Relaxed structures from a DFT study of the MnP-type NiSi(010) / CsCl-type IrAl(110) junction

They can include metastable forms and reference structures, such as a clean host or a free molecule. Learned potentials proposed many of the starting structures, and made any amorphous part.

The stack (Al45Ir45Ni56Si56), relaxed in r2SCAN under constraints:
202
Lattice="10.0755 0 0 -5.2634 11.3143 0 0 0 34" pbc="T T F"
Si 0.913 1.295 6.5
Si 5.95 1.295 6.5
Ni 2.542 2.843 6.5
Ni 7.579 2.843 6.5
Ni 0.006 3.513 6.5
Ni 5.043 3.513 6.5
Si -1.673 5.056 6.5
Si 3.365 5.056 6.5
Si 0.8 6.952 6.5
Si 5.837 6.952 6.5
Ni -2.609 8.5 6.5
Ni 2.429 8.5 6.5
Ni -0.107 9.17 6.5
Ni 4.931 9.17 6.5
Si -1.786 10.713 6.5
Si 3.252 10.713 6.5
Ni 0.002 0.007 8.174
Ni 5.039 0.007 8.174
Ni 2.503 0.677 8.174
Ni 7.541 0.677 8.174
Si -0.905 2.225 8.174
Si 4.132 2.225 8.174
Si 1.568 4.121 8.174
Si 6.605 4.121 8.174
Ni -0.111 5.664 8.174
Ni 4.926 5.664 8.174
Ni -2.647 6.334 8.174
Ni 2.39 6.334 8.174
Si -1.018 7.882 8.174
Si 4.02 7.882 8.174
Si -3.583 9.778 8.174
Si 1.455 9.778 8.174
Si 0.913 1.295 9.848
Si 5.95 1.295 9.848
Ni 2.542 2.843 9.848
Ni 7.579 2.843 9.848
Ni 0.006 3.513 9.848
Ni 5.043 3.513 9.848
Si -1.673 5.056 9.848
Si 3.365 5.056 9.848
Si 0.8 6.952 9.848
Si 5.837 6.952 9.848
Ni -2.609 8.5 9.848
Ni 2.429 8.5 9.848
Ni -0.107 9.17 9.848
Ni 4.931 9.17 9.848
Si -1.786 10.713 9.848
Si 3.252 10.713 9.848
Ni 0.002 0.015 11.514
Ni 5.038 0.007 11.512
Ni 2.502 0.686 11.501
Ni 7.543 0.688 11.506
Si -0.892 2.234 11.519
Si 4.131 2.239 11.523
Si 1.581 4.12 11.526
Si 6.609 4.125 11.522
Ni -0.114 5.655 11.524
Ni 4.921 5.657 11.515
Ni -2.655 6.324 11.53
Ni 2.383 6.324 11.531
Si -1.016 7.861 11.511
Si 4.018 7.858 11.513
Si -3.585 9.777 11.514
Si 1.453 9.784 11.508
Si -1.802 10.688 13.146
Si 0.919 1.339 13.168
Si 5.949 1.326 13.154
Ni 2.566 2.857 13.205
Ni 7.6 2.85 13.177
Ni 0.025 3.533 13.195
Ni 5.053 3.522 13.198
Si -1.676 5.055 13.216
Si 3.375 5.072 13.228
Si 0.799 6.922 13.214
Si 5.831 6.904 13.224
Ni -2.613 8.47 13.169
Ni 2.417 8.499 13.162
Ni -0.108 9.138 13.174
Ni 4.917 9.162 13.159
Si 3.243 10.712 13.163
Ni 0.001 0.063 14.805
Ni 2.529 0.695 14.829
Ni 7.549 0.713 14.799
Si 3.972 7.869 14.823
Si -3.601 9.811 14.783
Si 1.478 9.818 14.84
Ni -0.236 11.295 14.76
Si 4.19 2.196 14.882
Si -0.914 2.311 14.92
Si 6.627 4.044 14.92
Si 1.605 4.129 14.921
Ni -0.114 5.631 14.907
Ni 4.915 5.651 14.947
Ni -2.654 6.262 14.921
Ni 2.355 6.316 14.897
Si -0.997 7.821 14.872
Ni -2.62 8.452 16.298
Ni 4.903 9.281 16.309
Si 0.962 1.366 16.366
Ni 2.416 8.562 16.403
Ni -0.075 9.192 16.421
Si -1.837 10.583 16.383
Si 6.006 0.987 16.519
Ni 2.635 2.863 16.475
Ni 5.21 3.303 16.492
Si 5.705 7.111 16.486
Si 3.302 10.849 16.497
Ni 7.64 2.701 16.649
Ni 0.078 3.572 16.604
Si -1.775 5 16.645
Si 0.78 6.95 16.604
Si 3.46 4.997 16.653
Ir -0.375 5.731 18.506
Ir 2.412 6.829 18.512
Al -2.591 7.096 18.507
Al -4.559 10.727 18.483
Ir 8.461 0.709 18.607
Al 3.525 0.896 18.598
Ir 1.122 1.891 18.621
Al 1.743 4.359 18.583
Ir 6.967 4.569 18.648
Ir 5.151 8.209 18.644
Al 0.093 8.328 18.636
Al 2.818 9.449 18.604
Ir -2.154 9.673 18.591
Ir 0.527 10.926 18.551
Al 6.276 2.129 18.712
Al -1.025 3.176 18.702
Ir 4.067 3.373 18.748
Al 4.735 5.772 18.713
Ir 2.152 0.114 20.728
Al 7.18 0.097 20.69
Al -0.14 1.328 20.727
Al 2.657 2.624 20.721
Al -1.805 5.144 20.726
Al 0.974 6.382 20.675
Al 3.715 7.627 20.693
Ir -1.297 7.653 20.706
Al -3.571 8.923 20.675
Ir 1.443 8.898 20.707
Ir 4.201 10.142 20.718
Al -0.816 10.195 20.692
Ir 4.933 1.384 20.783
Ir 7.708 2.615 20.81
Ir 0.415 3.87 20.769
Al 5.473 3.907 20.776
Ir 3.193 5.146 20.794
Ir 6.036 6.408 20.774
Ir 8.597 0.718 22.847
Ir 1.294 1.985 22.846
Ir -0.441 5.774 22.835
Ir 2.323 7.035 22.84
Ir 5.106 8.282 22.833
Ir -2.201 9.535 22.823
Al -4.474 10.787 22.849
Ir 0.565 10.785 22.836
Al 3.552 0.732 22.858
Al 6.33 1.99 22.887
Al -0.961 3.249 22.883
Ir 4.068 3.25 22.865
Al 1.813 4.51 22.873
Ir 6.858 4.518 22.863
Al 4.591 5.773 22.865
Al -2.697 7.031 22.872
Al 0.063 8.279 22.856
Al 2.836 9.532 22.855
Ir 2.183 0.107 24.959
Al 7.221 0.107 24.959
Al -0.081 1.364 24.959
Ir 4.956 1.364 24.959
Al 2.692 2.621 24.959
Ir 7.73 2.621 24.959
Ir 0.428 3.878 24.959
Al 5.466 3.878 24.959
Al -1.836 5.135 24.959
Ir 3.202 5.135 24.959
Al 0.938 6.392 24.959
Ir 5.976 6.392 24.959
Ir -1.326 7.65 24.959
Al 3.712 7.65 24.959
Al -3.59 8.907 24.959
Ir 1.448 8.907 24.959
Al -0.817 10.164 24.959
Ir 4.221 10.164 24.959
Al 3.57 0.735 27.071
Ir 8.607 0.735 27.071
Ir 1.306 1.992 27.071
Al 6.343 1.992 27.071
Al -0.959 3.25 27.071
Ir 4.079 3.25 27.071
Al 1.815 4.507 27.071
Ir 6.853 4.507 27.071
Ir -0.449 5.764 27.071
Al 4.589 5.764 27.071
Al -2.713 7.021 27.071
Ir 2.325 7.021 27.071
Al 0.061 8.278 27.071
Ir 5.098 8.278 27.071
Ir -2.203 9.535 27.071
Al 2.834 9.535 27.071
Al -4.467 10.792 27.071
Ir 0.57 10.792 27.071

The stack (Al45Ir45Ni56Si56), relaxed in r2SCAN under constraints:
202
Lattice="10.0755 0 0 -5.2634 11.3143 0 0 0 34" pbc="T T F"
Si 0.913 1.295 6.5
Si 5.95 1.295 6.5
Ni 2.542 2.843 6.5
Ni 7.579 2.843 6.5
Ni 0.006 3.513 6.5
Ni 5.043 3.513 6.5
Si -1.673 5.056 6.5
Si 3.365 5.056 6.5
Si 0.8 6.952 6.5
Si 5.837 6.952 6.5
Ni -2.609 8.5 6.5
Ni 2.429 8.5 6.5
Ni -0.107 9.17 6.5
Ni 4.931 9.17 6.5
Si -1.786 10.713 6.5
Si 3.252 10.713 6.5
Ni 0.002 0.007 8.174
Ni 5.039 0.007 8.174
Ni 2.503 0.677 8.174
Ni 7.541 0.677 8.174
Si -0.905 2.225 8.174
Si 4.132 2.225 8.174
Si 1.568 4.121 8.174
Si 6.605 4.121 8.174
Ni -0.111 5.664 8.174
Ni 4.926 5.664 8.174
Ni -2.647 6.334 8.174
Ni 2.39 6.334 8.174
Si -1.018 7.882 8.174
Si 4.02 7.882 8.174
Si -3.583 9.778 8.174
Si 1.455 9.778 8.174
Si 0.913 1.295 9.848
Si 5.95 1.295 9.848
Ni 2.542 2.843 9.848
Ni 7.579 2.843 9.848
Ni 0.006 3.513 9.848
Ni 5.043 3.513 9.848
Si -1.673 5.056 9.848
Si 3.365 5.056 9.848
Si 0.8 6.952 9.848
Si 5.837 6.952 9.848
Ni -2.609 8.5 9.848
Ni 2.429 8.5 9.848
Ni -0.107 9.17 9.848
Ni 4.931 9.17 9.848
Si -1.786 10.713 9.848
Si 3.252 10.713 9.848
Ni 7.532 0.655 11.524
Si -0.895 2.186 11.491
Si 4.131 2.187 11.505
Si 1.581 4.133 11.503
Si 6.599 4.15 11.486
Ni -0.11 5.667 11.508
Ni 4.921 5.68 11.514
Ni 2.393 6.346 11.51
Ni -2.652 6.36 11.491
Si -1.02 7.904 11.535
Si 4.036 7.89 11.525
Si -3.567 9.77 11.541
Si 1.455 9.765 11.536
Ni -5.262 11.309 11.527
Ni -0.227 11.302 11.52
Ni 2.495 0.659 11.556
Ni 7.556 2.825 13.097
Ni 0.007 3.515 13.12
Ni 5.035 3.5 13.127
Si -1.705 5.051 13.131
Si 5.955 1.233 13.225
Si 0.882 1.286 13.235
Ni 2.544 2.838 13.161
Si 3.365 5.053 13.167
Si 0.793 6.959 13.175
Si 5.863 6.97 13.194
Ni -2.586 8.519 13.231
Ni 2.448 8.486 13.191
Ni -0.094 9.152 13.238
Ni 4.95 9.171 13.208
Si -1.751 10.718 13.245
Si 3.264 10.694 13.218
Si 4.15 2.205 14.835
Si -1.018 2.34 14.773
Si 6.575 4.039 14.8
Si 1.607 4.149 14.828
Ni -0.14 5.608 14.779
Ni 4.936 5.685 14.814
Ni 2.398 6.352 14.816
Ni 10.061 0.017 14.945
Ni 7.534 0.587 14.886
Ni 2.492 0.679 14.858
Ni -2.618 6.3 14.857
Si -0.975 7.816 14.93
Si 4.017 7.934 14.936
Si 1.481 9.696 14.933
Si -3.584 9.808 14.933
Ni 5.056 0.042 14.998
Ni 5.024 3.613 16.333
Si -1.817 4.624 16.324
Ni 2.578 2.892 16.382
Ni 0.105 3.562 16.411
Si 5.901 6.978 16.386
Si 6.146 1.659 16.458
Si 3.423 5.173 16.521
Si 0.825 6.586 16.538
Ni -2.546 8.531 16.471
Ni 0.03 9.018 16.502
Si 1.005 1.288 16.587
Ni 4.978 9.185 16.625
Si -1.749 10.671 16.62
Ni 2.466 8.286 16.675
Si 3.102 10.589 16.7
Ni 8.76 1.56 16.82
Ir 2.519 1.077 18.515
Al 5.665 4.974 18.493
Ir 5.313 2.455 18.647
Al 2.962 3.696 18.607
Ir 8.06 3.836 18.572
Ir 0.669 5.164 18.581
Al -1.611 6.378 18.618
Al -3.398 9.931 18.587
Ir 4.5 11.236 18.634
Al 7.495 1.245 18.748
Al 0.211 2.553 18.653
Ir 3.342 6.275 18.651
Ir 6.1 7.453 18.653
Al 3.92 8.72 18.729
Ir 1.78 10.055 18.71
Al -0.408 11.308 18.668
Al 1.135 7.648 18.755
Ir -1.095 8.854 18.779
Al 1.099 0.607 20.703
Al 3.837 1.855 20.703
Ir 1.57 3.119 20.721
Al 6.621 3.143 20.709
Al -0.693 4.411 20.698
Ir 4.326 4.365 20.737
Al 2.045 5.633 20.723
Ir 7.088 5.634 20.742
Ir 6.122 0.614 20.818
Ir 8.905 1.882 20.77
Ir -0.211 6.905 20.823
Al 4.808 6.87 20.753
Al -2.48 8.156 20.758
Al 0.313 9.425 20.808
Ir 5.361 9.41 20.798
Ir -1.945 10.688 20.805
Al 3.12 10.666 20.782
Ir 2.573 8.147 20.852
Al 7.496 1.249 22.907
Ir 2.445 1.256 22.865
Al 0.191 2.501 22.893
Ir 5.223 2.499 22.862
Al 2.96 3.752 22.88
Ir 7.996 3.757 22.854
Ir 0.69 5 22.864
Al 5.724 5.004 22.878
Ir 3.462 6.25 22.878
Al -1.589 6.26 22.89
Al 1.19 7.519 22.919
Ir 6.231 7.516 22.872
Ir -1.077 8.781 22.896
Al 3.977 8.783 22.914
Al -3.325 10.046 22.898
Ir 1.71 10.049 22.898
Al -0.564 11.301 22.905
Ir 4.494 11.306 22.873
Al 1.061 0.609 24.991
Ir 6.099 0.609 24.991
Al 3.835 1.866 24.991
Ir 8.872 1.866 24.991
Ir 1.571 3.124 24.991
Al 6.608 3.124 24.991
Al -0.694 4.381 24.991
Ir 4.344 4.381 24.991
Al 2.08 5.638 24.991
Ir 7.118 5.638 24.991
Ir -0.184 6.895 24.991
Al 4.854 6.895 24.991
Al -2.448 8.152 24.991
Ir 2.59 8.152 24.991
Al 0.326 9.409 24.991
Ir 5.363 9.409 24.991
Ir -1.938 10.666 24.991
Al 3.099 10.666 24.991
Ir 2.448 1.238 27.102
Al 7.485 1.238 27.102
Al 0.184 2.495 27.102
Ir 5.221 2.495 27.102
Al 2.957 3.752 27.102
Ir 7.995 3.752 27.102
Ir 0.693 5.009 27.102
Al 5.731 5.009 27.102
Al -1.571 6.266 27.102
Ir 3.467 6.266 27.102
Al 1.203 7.524 27.102
Ir 6.241 7.524 27.102
Ir -1.061 8.781 27.102
Al 3.977 8.781 27.102
Al -3.325 10.038 27.102
Ir 1.712 10.038 27.102
Al -0.552 11.295 27.102
Ir 4.486 11.295 27.102

The stack (Al45Ir45Ni56Si56), relaxed in r2SCAN under constraints:
202
Lattice="10.0755 0 0 -5.2634 11.3143 0 0 0 34" pbc="T T F"
Si 0.913 1.295 6.5
Si 5.95 1.295 6.5
Ni 2.542 2.843 6.5
Ni 7.579 2.843 6.5
Ni 0.006 3.513 6.5
Ni 5.043 3.513 6.5
Si -1.673 5.056 6.5
Si 3.365 5.056 6.5
Si 0.8 6.952 6.5
Si 5.837 6.952 6.5
Ni -2.609 8.5 6.5
Ni 2.429 8.5 6.5
Ni -0.107 9.17 6.5
Ni 4.931 9.17 6.5
Si -1.786 10.713 6.5
Si 3.252 10.713 6.5
Ni 0.002 0.007 8.174
Ni 5.039 0.007 8.174
Ni 2.503 0.677 8.174
Ni 7.541 0.677 8.174
Si -0.905 2.225 8.174
Si 4.132 2.225 8.174
Si 1.568 4.121 8.174
Si 6.605 4.121 8.174
Ni -0.111 5.664 8.174
Ni 4.926 5.664 8.174
Ni -2.647 6.334 8.174
Ni 2.39 6.334 8.174
Si -1.018 7.882 8.174
Si 4.02 7.882 8.174
Si -3.583 9.778 8.174
Si 1.455 9.778 8.174
Si 0.913 1.295 9.848
Si 5.95 1.295 9.848
Ni 2.542 2.843 9.848
Ni 7.579 2.843 9.848
Ni 0.006 3.513 9.848
Ni 5.043 3.513 9.848
Si -1.673 5.056 9.848
Si 3.365 5.056 9.848
Si 0.8 6.952 9.848
Si 5.837 6.952 9.848
Ni -2.609 8.5 9.848
Ni 2.429 8.5 9.848
Ni -0.107 9.17 9.848
Ni 4.931 9.17 9.848
Si -1.786 10.713 9.848
Si 3.252 10.713 9.848
Ni 0.007 0.007 11.523
Ni 5.035 0.005 11.516
Ni 2.5 0.67 11.507
Ni 7.544 0.682 11.522
Si -0.882 2.222 11.518
Si 4.136 2.216 11.51
Si 1.569 4.119 11.519
Si 6.614 4.129 11.508
Ni -0.12 5.656 11.506
Ni 4.924 5.664 11.516
Ni -2.661 6.328 11.528
Ni 2.384 6.332 11.532
Si -1.037 7.882 11.516
Si 4.021 7.874 11.525
Si -3.58 9.765 11.539
Si 1.453 9.782 11.517
Si 0.925 1.317 13.191
Si 5.947 1.304 13.191
Ni 2.563 2.845 13.181
Ni 7.601 2.836 13.154
Ni 0.018 3.512 13.203
Ni 5.056 3.531 13.166
Si -1.662 5.057 13.19
Si 3.383 5.056 13.192
Si 0.754 6.947 13.168
Si 5.827 6.889 13.25
Ni -2.618 8.475 13.217
Ni 2.407 8.508 13.181
Ni -0.109 9.147 13.185
Ni 4.926 9.161 13.191
Si -1.784 10.704 13.187
Si 3.25 10.712 13.186
Ni 0.011 0.057 14.844
Ni 7.547 0.709 14.775
Si 4.19 2.227 14.807
Si 6.657 4.069 14.813
Ni 2.329 6.34 14.764
Si 3.976 7.853 14.821
Si -3.566 9.846 14.847
Ni -0.239 11.306 14.802
Ni 2.551 0.696 14.885
Si 1.592 4.111 14.881
Ni -0.122 5.607 14.875
Ni -2.654 6.257 14.925
Si -0.978 7.794 14.859
Si 1.463 9.854 14.887
Si -0.936 2.29 14.952
Ni 4.908 5.586 15.042
Ni -2.566 8.465 16.29
Ni 4.891 9.266 16.312
Si 0.982 1.392 16.381
Ni 2.411 8.498 16.381
Ni -0.053 9.095 16.436
Ni 2.661 2.972 16.499
Si 5.736 7.148 16.465
Si -1.673 10.619 16.537
Si 3.244 10.816 16.5
Ni 7.511 2.759 16.588
Ni 0.082 3.55 16.619
Si -1.774 4.966 16.639
Si 3.155 5.259 16.578
Si 0.766 6.886 16.584
Si 5.249 3.674 16.72
Ni 4.791 1.357 16.833
Ir -0.412 5.599 18.527
Ir 2.383 6.701 18.504
Al -2.645 6.948 18.532
Al -4.584 10.615 18.469
Ir 8.427 0.561 18.631
Ir 1.077 1.789 18.647
Al 1.77 4.22 18.613
Ir 6.893 4.428 18.638
Ir 5.117 8.085 18.644
Al 2.761 9.339 18.598
Ir -2.236 9.497 18.646
Ir 0.416 10.69 18.638
Al 3.416 0.714 18.702
Al 6.324 1.843 18.651
Al -1.086 3.039 18.669
Al 4.676 5.639 18.709
Al 0.018 8.168 18.652
Ir 4.169 3.148 18.758
Al -0.177 1.185 20.745
Al 2.62 2.469 20.746
Al -1.835 4.997 20.743
Al 0.941 6.225 20.695
Ir -1.338 7.495 20.735
Al 3.686 7.485 20.701
Ir 1.417 8.728 20.715
Al -3.621 8.771 20.705
Al -0.856 10.041 20.718
Ir 4.165 9.997 20.73
Al 1.876 11.255 20.709
Ir 4.907 1.237 20.816
Ir 7.682 2.475 20.809
Ir 0.385 3.727 20.773
Al 5.47 3.748 20.804
Ir 3.18 4.974 20.771
Ir 5.992 6.254 20.782
Ir -3.158 11.282 20.769
Ir 2.295 6.872 22.843
Ir 5.068 8.127 22.849
Ir -2.239 9.382 22.843
Al 3.52 0.581 22.879
Ir 8.559 0.569 22.861
Ir 1.255 1.836 22.866
Al 6.301 1.838 22.902
Al -0.993 3.098 22.893
Ir 4.034 3.104 22.881
Al 1.779 4.356 22.882
Ir 6.829 4.366 22.88
Ir -0.472 5.619 22.855
Al 4.559 5.618 22.879
Al -2.733 6.878 22.888
Al 0.029 8.124 22.87
Al 2.802 9.378 22.866
Al -4.518 10.634 22.874
Ir 0.534 10.626 22.85
Al -0.116 1.21 24.976
Ir 4.922 1.21 24.976
Al 2.658 2.467 24.976
Ir 7.695 2.467 24.976
Ir 0.394 3.725 24.976
Al 5.431 3.725 24.976
Al -1.87 4.982 24.976
Ir 3.167 4.982 24.976
Al 0.903 6.239 24.976
Ir 5.941 6.239 24.976
Ir -1.361 7.496 24.976
Al 3.677 7.496 24.976
Al -3.625 8.753 24.976
Ir 1.413 8.753 24.976
Al -0.851 10.01 24.976
Ir 4.186 10.01 24.976
Ir -3.115 11.267 24.976
Al 1.922 11.267 24.976
Al 3.535 0.582 27.087
Ir 8.573 0.582 27.087
Ir 1.271 1.839 27.087
Al 6.309 1.839 27.087
Al -0.993 3.096 27.087
Ir 4.044 3.096 27.087
Al 1.78 4.353 27.087
Ir 6.818 4.353 27.087
Ir -0.484 5.61 27.087
Al 4.554 5.61 27.087
Al -2.748 6.867 27.087
Ir 2.29 6.867 27.087
Al 0.026 8.125 27.087
Ir 5.064 8.125 27.087
Ir -2.238 9.382 27.087
Al 2.8 9.382 27.087
Al -4.502 10.639 27.087
Ir 0.536 10.639 27.087

The stack (Al45Ir45Ni57Si57), relaxed in r2SCAN under constraints:
204
Lattice="10.0755 0 0 -5.2634 11.3143 0 0 0 34" pbc="T T F"
Si 0.913 1.295 6.5
Si 5.95 1.295 6.5
Ni 2.542 2.843 6.5
Ni 7.579 2.843 6.5
Ni 0.006 3.513 6.5
Ni 5.043 3.513 6.5
Si -1.673 5.056 6.5
Si 3.365 5.056 6.5
Si 0.8 6.952 6.5
Si 5.837 6.952 6.5
Ni -2.609 8.5 6.5
Ni 2.429 8.5 6.5
Ni -0.107 9.17 6.5
Ni 4.931 9.17 6.5
Si -1.786 10.713 6.5
Si 3.252 10.713 6.5
Ni 0.002 0.007 8.174
Ni 5.039 0.007 8.174
Ni 2.503 0.677 8.174
Ni 7.541 0.677 8.174
Si -0.905 2.225 8.174
Si 4.132 2.225 8.174
Si 1.568 4.121 8.174
Si 6.605 4.121 8.174
Ni -0.111 5.664 8.174
Ni 4.926 5.664 8.174
Ni -2.647 6.334 8.174
Ni 2.39 6.334 8.174
Si -1.018 7.882 8.174
Si 4.02 7.882 8.174
Si -3.583 9.778 8.174
Si 1.455 9.778 8.174
Si 0.913 1.295 9.848
Si 5.95 1.295 9.848
Ni 2.542 2.843 9.848
Ni 7.579 2.843 9.848
Ni 0.006 3.513 9.848
Ni 5.043 3.513 9.848
Si -1.673 5.056 9.848
Si 3.365 5.056 9.848
Si 0.8 6.952 9.848
Si 5.837 6.952 9.848
Ni -2.609 8.5 9.848
Ni 2.429 8.5 9.848
Ni -0.107 9.17 9.848
Ni 4.931 9.17 9.848
Si -1.786 10.713 9.848
Si 3.252 10.713 9.848
Ni 5.052 0.009 11.514
Ni 10.049 0.003 11.515
Ni 2.488 0.686 11.522
Ni 7.537 0.669 11.527
Si -0.912 2.214 11.5
Si 4.151 2.216 11.525
Si 1.58 4.129 11.51
Si 6.605 4.126 11.52
Ni -0.114 5.662 11.518
Ni 4.922 5.673 11.524
Ni -2.664 6.334 11.51
Ni 2.388 6.331 11.525
Si -1.017 7.85 11.49
Si 4.016 7.883 11.533
Si -3.61 9.796 11.504
Si 1.501 9.779 11.519
Ni 2.546 2.819 13.15
Ni 0.01 3.517 13.137
Ni -2.636 8.51 13.127
Ni -0.082 9.186 13.077
Si -1.805 10.692 13.144
Si 0.852 1.289 13.199
Si 5.98 1.275 13.231
Ni 7.589 2.87 13.195
Ni 5.066 3.516 13.192
Si 3.371 5.041 13.198
Si -1.666 5.085 13.195
Si 5.844 6.943 13.219
Si 0.797 6.956 13.217
Ni 2.438 8.49 13.235
Ni 4.918 9.147 13.224
Si 3.251 10.69 13.239
Si -1.062 8.091 14.729
Ni 7.545 0.63 14.835
Ni 2.459 0.663 14.756
Si 4.173 2.123 14.806
Si -0.926 2.265 14.82
Si 1.586 4.083 14.822
Ni -0.309 11.274 14.787
Ni 10.054 0.004 14.931
Si 6.653 4.11 14.912
Ni -0.123 5.676 14.877
Ni 4.956 5.66 14.872
Ni 2.399 6.295 14.862
Ni -2.586 6.354 14.935
Si -3.623 9.778 14.887
Si 4.003 7.897 14.981
Si 1.408 9.744 14.966
Ni 2.631 2.795 16.347
Ni 5.002 3.496 16.348
Ni 0.163 3.496 16.495
Si -1.666 4.793 16.546
Si 5.883 6.962 16.472
Ni -2.603 8.619 16.504
Ni -0.194 9.342 16.507
Si 1.081 1.223 16.576
Si 3.528 5.073 16.575
Ni 2.323 8.246 16.63
Si -1.889 10.888 16.563
Si 6.801 2.332 16.723
Ni 4.983 9.117 16.67
Si 3.112 10.431 16.742
Si 1.2 5.801 16.779
Si -0.828 7.117 16.82
Ni 6.296 0.156 16.925
Ni 8.872 1.363 16.894
Ir 2.487 0.87 18.572
Ir 8.018 3.482 18.622
Al 5.643 4.739 18.602
Ir 5.305 2.216 18.723
Al 2.975 3.426 18.681
Al 3.888 8.446 18.745
Al -3.373 9.703 18.651
Ir 4.475 10.96 18.744
Al 0.205 2.24 18.779
Ir 3.342 5.988 18.791
Ir 6.08 7.204 18.779
Al 1.137 7.299 18.822
Ir -1.13 8.403 18.846
Ir 1.719 9.733 18.808
Al -0.511 10.96 18.756
Al 7.497 0.916 18.87
Ir 0.725 4.731 18.864
Al -1.664 5.955 18.87
Al 1.08 0.303 20.814
Al 3.821 1.558 20.802
Al 6.59 2.823 20.819
Ir 6.08 0.304 20.908
Ir 8.874 1.569 20.886
Ir 1.567 2.785 20.878
Al -0.72 4.071 20.873
Ir 4.318 4.064 20.858
Al 2.058 5.327 20.899
Ir 7.061 5.31 20.877
Ir -0.224 6.586 20.948
Al 4.793 6.586 20.865
Al -2.507 7.852 20.875
Ir 2.555 7.855 20.932
Al 0.288 9.107 20.889
Ir 5.343 9.12 20.891
Ir -1.958 10.379 20.861
Al 3.094 10.357 20.873
Ir 2.43 0.931 22.977
Al 7.463 0.936 23.013
Al 0.173 2.188 23.01
Ir 5.198 2.188 22.973
Al 2.94 3.439 22.997
Ir 7.966 3.442 22.975
Ir 0.669 4.694 22.993
Al 5.694 4.693 23.004
Al -1.611 5.955 23.012
Ir 3.441 5.956 22.991
Al 1.171 7.223 23.026
Ir 6.205 7.211 22.981
Ir -1.103 8.481 22.995
Al 3.953 8.485 23.012
Al -3.354 9.74 22.998
Ir 1.682 9.743 22.998
Al -0.589 10.991 23.008
Ir 4.465 10.999 22.982
Al 1.032 0.305 25.103
Ir 6.07 0.305 25.103
Al 3.805 1.562 25.103
Ir 8.843 1.562 25.103
Ir 1.541 2.819 25.103
Al 6.579 2.819 25.103
Al -0.723 4.076 25.103
Ir 4.315 4.076 25.103
Al 2.051 5.333 25.103
Ir 7.089 5.333 25.103
Ir -0.213 6.59 25.103
Al 4.825 6.59 25.103
Al -2.477 7.847 25.103
Ir 2.561 7.847 25.103
Al 0.297 9.105 25.103
Ir 5.334 9.105 25.103
Ir -1.968 10.362 25.103
Al 3.07 10.362 25.103
Ir 2.419 0.933 27.214
Al 7.456 0.933 27.214
Al 0.155 2.19 27.214
Ir 5.192 2.19 27.214
Al 2.928 3.447 27.214
Ir 7.966 3.447 27.214
Ir 0.664 4.705 27.214
Al 5.702 4.705 27.214
Al -1.6 5.962 27.214
Ir 3.438 5.962 27.214
Al 1.174 7.219 27.214
Ir 6.212 7.219 27.214
Ir -1.09 8.476 27.214
Al 3.947 8.476 27.214
Al -3.354 9.733 27.214
Ir 1.683 9.733 27.214
Al -0.581 10.99 27.214
Ir 4.457 10.99 27.214
